Relaxed structures from a DFT study of the gas-phase oxidative addition Rh(CH2CHCH2)(CO) + SiH2Cl2 → RhH(CH2CHCH2)(SiHCl2)(CO)

They can include metastable forms and fragments. Learned potentials proposed many of the starting structures.

A free molecule (4 C, 2 Cl, 7 H, 1 O, 1 Rh and 1 Si atoms, singlet), relaxed in ωB97X-D3(BJ):
16
pbc="F F F"
Rh 0.697 0.085 0.063
C -0.468 -1.708 0.189
H 0.335 -2.426 0.405
H -1.177 -2.026 -0.58
C -0.915 -0.835 1.217
H -1.896 -0.36 1.112
C 0.015 -0.279 2.112
H -0.288 0.515 2.798
H 0.887 -0.872 2.422
C 1.66 1.726 0.285
O 2.207 2.716 0.396
Cl -2.16 1.251 -1.329
Si -0.268 0.607 -1.9
H -0.553 -0.409 -2.931
Cl 0.573 2.208 -2.884
H 1.351 -0.195 -1.375

The reactants' complex (4 C, 2 Cl, 7 H, 1 O, 1 Rh and 1 Si atoms, singlet), relaxed in ωB97X-D3(BJ):
16
pbc="F F F"
Rh 0.497 0.577 0.348
C 0.907 -1.451 0.834
H 1.951 -1.397 1.174
H 0.234 -2.021 1.479
C 0.631 -1.379 -0.557
H -0.312 -1.788 -0.934
C 1.35 -0.457 -1.34
H 2.406 -0.252 -1.118
H 1.028 -0.231 -2.359
C -0.138 1.133 2.069
O -0.527 1.422 3.095
Cl -2.663 -0.705 0.253
Si -1.601 0.972 -0.442
H -2.363 2.082 0.152
H -1.704 0.846 -1.908
Cl 0.305 2.651 -0.746
